Relaxed surfaces of Ga2NiO4 (Imma)

Miller indices refer to the conventional cell with roughly a = 5.9 Å, b = 5.8 Å, c = 8.3 Å. A slab's termination, or an adsorbate's site, needn't be the most stable one. Unless it was free, the lattice is the bulk crystal's, which may come from another functional.

A (001) slab (16 Ga, 8 Ni and 32 O atoms), relaxed in r2SCAN+U:
56
Lattice="5.7899 0 0 0 5.9096 0 0 0 30.4992" pbc="T T F"
O 3.029 2.903 6.783
O 5.655 2.903 6.783
Ga 1.447 2.904 7.445
Ga 4.342 2.904 7.98
O 1.447 1.47 8.933
O 1.447 4.338 8.933
Ni 0.051 5.859 9.038
Ni 2.844 5.859 9.038
O 4.342 1.339 9.134
O 4.342 4.468 9.134
Ga 1.447 2.904 10.15
Ga 4.342 1.415 11.083
Ga 4.342 4.391 11.082
O 2.959 5.858 11.088
O 5.726 5.858 11.088
O 3.007 2.903 11.154
O 5.677 2.903 11.154
Ga 1.447 5.858 12.222
O 4.342 1.452 13.059
O 4.342 4.354 13.059
Ni 2.91 2.903 13.193
Ni 5.775 2.903 13.193
O 1.447 1.468 13.292
O 1.447 4.337 13.291
Ga 4.342 5.858 14.144
Ga 1.447 1.425 15.25
O 0.084 2.902 15.248
O 2.811 2.902 15.248
Ga 1.447 4.38 15.25
O 0.084 5.857 15.252
O 2.811 5.857 15.252
Ga 4.342 2.902 16.355
O 1.447 1.382 17.208
O 1.447 4.423 17.208
Ni 2.91 5.857 17.306
Ni 5.775 5.857 17.306
O 4.342 1.399 17.441
O 4.342 4.406 17.441
Ga 1.447 2.902 18.277
O 3.008 5.858 19.345
O 5.677 5.858 19.345
Ga 4.342 1.435 19.418
O 2.959 2.902 19.411
O 5.726 2.902 19.411
Ga 4.342 4.369 19.417
Ga 1.447 5.858 20.348
O 4.342 1.512 21.366
O 4.342 4.292 21.365
Ni 0.051 2.903 21.462
Ni 2.844 2.903 21.462
O 1.447 1.381 21.567
O 1.447 4.423 21.565
Ga 4.342 5.856 22.52
Ga 1.447 5.857 23.053
O 3.029 5.853 23.718
O 5.656 5.853 23.718

A (001) slab (16 Ga, 8 Ni and 32 O atoms, net moment 2 μB), relaxed in r2SCAN+U with the first 21 atoms held:
56
Lattice="5.7899 0 0 0 5.9096 0 0 0 29.3985" pbc="T T F"
Ga 1.447 0 12.218
O 4.342 1.517 13.078
O 4.342 4.393 13.078
Ni 0 2.955 13.186
Ni 2.895 2.955 13.186
O 1.447 1.517 13.294
O 1.447 4.393 13.294
Ga 4.342 0 14.153
Ga 1.447 1.477 15.25
O 0.086 2.955 15.246
O 2.809 2.955 15.246
Ga 1.447 4.432 15.25
O 0.086 0 15.254
O 2.809 0 15.254
Ga 4.342 2.955 16.346
O 1.447 1.438 17.206
O 1.447 4.471 17.206
Ni 0 0 17.314
Ni 2.895 0 17.314
O 4.342 1.438 17.421
O 4.342 4.471 17.421
O 0.296 0 7.01
O 2.598 0 7.01
O 0.136 2.955 6.962
O 2.759 2.955 6.962
Ga 1.447 1.558 7.161
Ga 1.447 4.352 7.161
Ga 4.342 2.955 7.99
Ni 0.003 0 9.034
Ni 2.892 0 9.034
O 1.447 1.446 9.074
O 4.342 1.447 9.123
O 1.447 4.464 9.074
O 4.342 4.463 9.123
Ga 1.447 2.955 10.12
O 2.989 0 11.112
O 5.696 0 11.112
Ga 4.342 1.474 11.103
Ga 4.342 4.435 11.103
O 3.002 2.955 11.153
O 5.683 2.955 11.153
Ga 1.447 2.955 18.278
O 3.001 0 19.396
O 5.684 0 19.396
Ga 4.342 1.478 19.363
O 2.986 2.955 19.376
O 5.699 2.955 19.376
Ga 4.342 4.432 19.363
Ga 1.447 0 20.53
O 4.342 1.59 21.362
Ni 0.094 2.955 21.4
Ni 2.801 2.955 21.4
O 4.342 4.319 21.362
O 1.447 1.527 21.548
O 1.447 4.383 21.548
Ga 4.342 0 22.288

A (110) slab (24 Ga, 12 Ni and 48 O atoms), relaxed in r2SCAN+U:
84
Lattice="8.2556 0 0 0 8.2732 0 0 0 26.3873" pbc="T T F"
O 3.972 1.729 7.913
O 0.173 1.967 7.913
Ga 4.433 3.461 7.885
O 2.488 3.833 7.867
O 4.326 5.981 7.915
Ni 8.218 3.903 7.989
O 8.038 5.794 8.012
O 6.163 8.005 8.002
O 6.16 3.985 8.053
Ni 4.171 8.024 8.054
Ga 2.012 1.802 8.152
Ga 6.242 6.137 8.161
O 2.198 8.201 8.171
Ga 7.319 0.823 8.919
Ga 3.055 5.211 9.022
O 4.247 3.879 9.936
O 8.196 3.924 10.038
Ni 8.241 5.996 10.031
Ga 2.038 8.066 10.049
O 2.103 1.822 10.116
Ni 4.148 1.768 10.11
O 6.205 1.914 10.122
Ga 6.26 3.907 10.114
O 6.193 5.884 10.122
O 4.047 8.038 10.098
O 0.091 8.051 10.099
O 2.009 6.079 10.191
Ga 0.981 2.876 11.162
Ga 5.111 6.987 11.17
O 4.25 1.84 12.125
Ga 6.214 1.8 12.137
O 6.192 3.809 12.094
Ni 4.129 3.867 12.127
O 0.106 5.978 12.127
Ni 0.004 8.028 12.138
O 2.06 7.96 12.099
O 8.157 1.795 12.216
O 2.085 3.954 12.231
O 4.014 5.889 12.188
Ga 2.055 5.963 12.184
O 6.207 8.08 12.225
Ga 3.16 0.752 13.188
Ga 7.288 4.903 13.196
O 6.213 1.701 14.153
Ga 2.086 3.855 14.248
O 4.03 3.86 14.169
O 2.079 5.848 14.159
Ni 4.132 5.901 14.247
Ga 6.183 7.966 14.201
O 8.142 8.04 14.197
Ni 0.001 1.788 14.257
O 2.064 1.846 14.29
O 0.122 3.815 14.26
O 6.188 5.969 14.285
O 4.234 7.95 14.257
Ga 5.109 2.78 15.222
Ga 0.983 6.942 15.214
O 6.137 7.85 16.193
Ga 2.132 1.748 16.271
O 4.068 1.731 16.347
O 2.077 3.741 16.263
O 6.231 3.833 16.269
Ni 0.021 3.887 16.275
O 4.219 5.877 16.285
Ga 6.166 5.863 16.336
O 8.175 5.891 16.286
O 2.065 8.044 16.262
O 0.119 1.776 16.448
Ni 4.113 7.932 16.353
Ga 7.182 0.444 17.362
Ga 3.191 4.832 17.466
Ga 6.14 3.854 18.232
O 6.326 5.727 18.214
Ga 2.114 7.791 18.224
O 2.033 1.67 18.332
Ni 0.043 5.904 18.33
Ni 4.091 1.752 18.395
O 2.035 5.923 18.382
O 3.911 8.134 18.373
O 6.616 1.822 18.518
Ga 0.305 2.194 18.5
O 4.301 3.688 18.472
O 8.1 3.926 18.472
O 0.198 7.948 18.47

A (121) slab (40 Ga, 20 Ni and 80 O atoms), relaxed in r2SCAN+U with the first 48 atoms held:
140
Lattice="10.1528 0 0 -3.2732 11.22 0 0 0 26.355" pbc="T T F"
Ga 5.895 3.171 11.378
Ga 4.258 8.781 11.378
O 7.508 2.223 11.949
O 6.758 4.9 11.926
O 5.872 7.833 11.949
O 5.121 10.51 11.926
O 2.607 2.115 12.014
O 0.97 7.725 12.014
O 1.681 4.989 12.073
O 0.045 10.599 12.073
Ga 0.85 1.595 12.328
Ga -0.786 7.205 12.328
Ga 4.175 1.113 12.618
Ni 3.356 3.918 12.618
Ni 8.433 3.918 12.618
Ga 2.538 6.723 12.618
Ni 1.72 9.528 12.618
Ni 6.796 9.528 12.618
Ga 7.499 0.63 12.909
Ga 5.863 6.24 12.909
O 5.743 0.11 13.222
O 5.031 2.846 13.163
O 4.106 5.72 13.222
O 3.395 8.456 13.163
O 0.841 0.002 13.287
O -0.045 2.935 13.311
O -0.795 5.612 13.287
O -1.681 8.545 13.311
Ga 0.818 4.665 13.858
Ga -0.818 10.275 13.858
O 3.318 0.784 14.406
O 2.432 3.717 14.429
O 1.681 6.394 14.406
O 0.795 9.327 14.429
O 7.683 3.609 14.494
O 6.047 9.219 14.494
O 8.394 0.873 14.553
O 6.758 6.483 14.553
Ga 5.926 3.089 14.807
Ga 4.29 8.699 14.807
Ga 9.251 2.606 15.098
Ni 3.356 5.411 15.098
Ni 8.433 5.411 15.098
Ga 7.615 8.216 15.098
Ni 1.72 11.021 15.098
Ni 6.796 11.021 15.098
Ga 2.423 2.124 15.388
Ga 0.786 7.734 15.388
O 6.286 4.672 6.784
O 4.65 10.282 6.784
O 1.005 4.733 7.01
O -0.632 10.343 7.01
O 1.832 2.033 7.256
O 0.196 7.643 7.256
Ni 8.475 0.673 7.554
Ni 6.838 6.283 7.554
Ni 3.383 0.876 7.686
Ga -0.557 4.203 7.687
Ni 1.747 6.486 7.686
Ga -2.194 9.813 7.687
Ga 2.465 3.728 7.775
Ga 0.828 9.338 7.775
Ga 5.674 3.684 8.09
Ga 4.038 9.294 8.09
O 9.252 2.483 8.152
O 4.161 2.714 8.166
O 3.36 5.362 8.189
O 7.616 8.093 8.152
O 2.525 8.324 8.166
O 1.723 10.972 8.189
O 8.508 5.532 8.326
O 6.872 11.142 8.326
Ga 0.865 1.635 8.844
Ga -0.772 7.245 8.844
O 7.646 0.566 9.398
O 6.009 6.176 9.398
O 2.457 0.681 9.493
O 1.593 3.389 9.513
O 0.821 6.291 9.493
O -0.044 8.999 9.513
O 6.759 3.504 9.596
O 5.123 9.114 9.596
Ga 5.838 0.108 9.813
Ga 4.201 5.718 9.813
Ni 3.339 2.408 10.142
Ni 8.397 2.372 10.093
Ni 1.702 8.018 10.142
Ni 6.761 7.982 10.093
Ga 7.599 5.237 10.194
Ga 5.963 10.847 10.194
Ga 0.773 4.743 10.514
Ga -0.863 10.353 10.514
O -0.059 1.336 10.626
O -1.695 6.946 10.626
O -0.992 4.183 10.669
O -2.628 9.793 10.669
O 5.02 1.458 10.793
O 4.281 4.108 10.751
O 3.383 7.068 10.793
O 2.645 9.718 10.751
O -0.055 4.359 15.621
O 5.088 4.464 15.649
O -1.692 9.969 15.621
O 3.452 10.074 15.649
O 5.907 1.507 15.721
O 0.652 1.6 15.678
O 4.27 7.117 15.721
O -0.985 7.21 15.678
Ga 7.457 0.468 16.395
Ga 5.82 6.078 16.395
O 8.391 2.242 16.87
O 6.755 7.852 16.87
O 3.325 2.37 16.958
O 7.561 5.242 16.959
O 1.688 7.98 16.958
O 5.924 10.852 16.959
O 2.584 5.134 17.065
O 0.948 10.744 17.065
Ga 0.803 4.711 17.374
Ga -0.833 10.321 17.374
Ni 4.997 1.359 17.534
Ga 7.281 3.543 17.519
Ni 3.36 6.969 17.534
Ga 5.645 9.153 17.519
Ni -0.054 1.346 17.576
Ni -1.691 6.956 17.576
O 6.571 0.257 18.044
O 4.935 5.867 18.044
Ga 4.143 4.195 18.082
Ga 2.507 9.805 18.081
O 0.627 3.081 18.215
O 5.733 3.091 18.19
O -1.01 8.691 18.215
O 4.096 8.701 18.19
O 1.612 0.497 18.296
O -0.024 6.107 18.297
Ga 2.258 2.232 18.566
Ga 0.621 7.842 18.566
O 3.301 3.349 19.469
O 1.664 8.959 19.469

A (211) slab (40 Ga, 20 Ni and 80 O atoms), relaxed in r2SCAN+U:
140
Lattice="10.0836 0 0 3.4345 11.1717 0 0 0 26.5177" pbc="T T F"
Ni 3.516 2.041 7.232
O 4.326 0.359 7.53
O 6.216 5.692 7.489
O 6.87 8.709 7.475
O 5.117 2.928 7.598
O 10.223 2.943 7.618
O 9.479 0.18 7.733
O 11.263 5.818 7.724
O 11.897 8.56 7.676
Ga 8.613 3.415 8.237
Ga 7.152 7.079 8.157
Ga 10.26 8.955 8.231
Ga 5.793 1.278 8.314
Ni 1.692 4.069 8.251
Ga 2.539 6.888 8.335
Ni 3.453 9.586 8.252
Ga 0.713 1.263 8.355
Ga 5.222 4.59 8.508
Ga 6.878 10.16 8.511
O 7.475 2.092 8.77
O 2.408 2.193 8.751
O 9.099 7.675 8.756
O 4.143 7.77 8.761
O 3.417 5.033 8.899
O 5.112 10.709 8.914
O 10.078 10.693 8.853
O 8.464 5.026 8.972
Ni 8.427 0.393 9.443
Ni 10.137 6.023 9.415
O 5.092 1.404 10.117
O 11.078 4.289 10.14
O 6.769 7.005 10.075
O 12.778 9.888 10.148
O 10.124 1.412 10.176
O 6.042 4.254 10.189
O 11.843 6.979 10.168
O 7.751 9.887 10.179
Ga 3.31 1.933 10.434
Ga 4.977 7.525 10.384
Ga 2.592 5.242 10.729
Ga 7.607 5.27 10.71
Ni 8.441 8.034 10.707
Ga 4.297 10.823 10.749
Ni 6.761 2.45 10.76
Ga 9.318 10.841 10.781
Ga 11.903 8.578 11.135
Ga 10.18 3.016 11.154
O 7.489 0.627 11.288
O 9.201 6.235 11.279
O 2.45 0.608 11.38
O 3.355 3.516 11.411
O 8.39 3.506 11.424
O 4.166 6.18 11.379
O 5.066 9.112 11.411
O 10.103 9.102 11.38
Ni 5.105 4.467 11.977
Ni 6.813 10.05 11.981
O 6.017 2.746 12.638
O 1.791 5.41 12.594
O 6.834 5.42 12.586
O 7.741 8.342 12.629
O 3.511 11.004 12.602
O 8.544 10.998 12.614
O 0.979 2.717 12.742
O 2.692 8.303 12.736
Ga 8.38 0.368 12.922
Ga 10.093 5.952 12.888
Ni 1.719 0.899 13.266
Ga 2.576 3.69 13.259
Ga 7.617 3.69 13.259
Ni 3.433 6.481 13.251
Ga 4.293 9.276 13.259
Ga 9.335 9.276 13.259
Ga 5.142 1.428 13.629
Ga 6.854 7.012 13.595
O 4.172 4.662 13.775
O 5.893 10.248 13.781
O 3.36 1.97 13.923
O 8.401 1.96 13.931
O 9.218 4.634 13.879
O 5.075 7.547 13.915
O 10.125 7.553 13.903
O 10.929 10.209 13.888
Ni 10.129 2.913 14.54
Ni 11.857 8.501 14.537
O 0.985 1.2 15.139
O 1.796 3.864 15.106
O 6.844 3.873 15.093
O 2.701 6.772 15.137
O 3.52 9.44 15.106
O 8.567 9.449 15.137
O 6.033 1.145 15.238
O 7.746 6.752 15.229
Ga 5.055 4.364 15.363
Ga 6.766 9.974 15.383
Ga 9.352 7.711 15.736
Ga 2.559 2.137 15.788
Ga 7.628 2.11 15.807
Ni 8.473 4.929 15.757
Ga 4.288 7.729 15.769
Ni 10.228 10.518 15.81
Ga 1.841 5.447 16.083
Ga 3.609 11.026 16.133
O 3.392 0.401 16.349
O 9.192 3.126 16.328
O 5.111 5.968 16.342
O 10.918 8.665 16.338
O 8.466 0.375 16.443
O 4.157 3.091 16.378
O 10.142 5.976 16.4
O 5.891 8.664 16.369
Ni 5.098 1.356 17.102
Ni 6.807 6.987 17.074
O 6.771 2.354 17.545
O 1.734 2.346 17.618
O 3.474 7.843 17.603
O 7.76 5.288 17.747
O 8.591 7.859 17.664
O 2.743 5.187 17.767
O 4.443 10.781 17.756
O 9.57 10.876 17.761
Ga 10.013 2.79 18.01
Ga 11.791 8.391 18.007
Ga 2.613 0.492 18.183
Ga 4.438 6.116 18.162
Ga 9.442 6.102 18.203
Ni 3.459 3.311 18.266
Ga 6.622 3.965 18.28
Ni 5.132 8.965 18.265
Ga 8.409 9.596 18.287
Ga 8.083 0.3 18.36
O 3.972 1.562 18.794
O 5.756 7.2 18.784
O 6.773 9.991 18.841
O 5.012 4.437 18.9
O 10.118 4.452 18.919
O 9.019 1.688 19.028
O 10.908 7.021 18.987
O 11.8 9.842 19.043
Ni 11.718 5.339 19.286
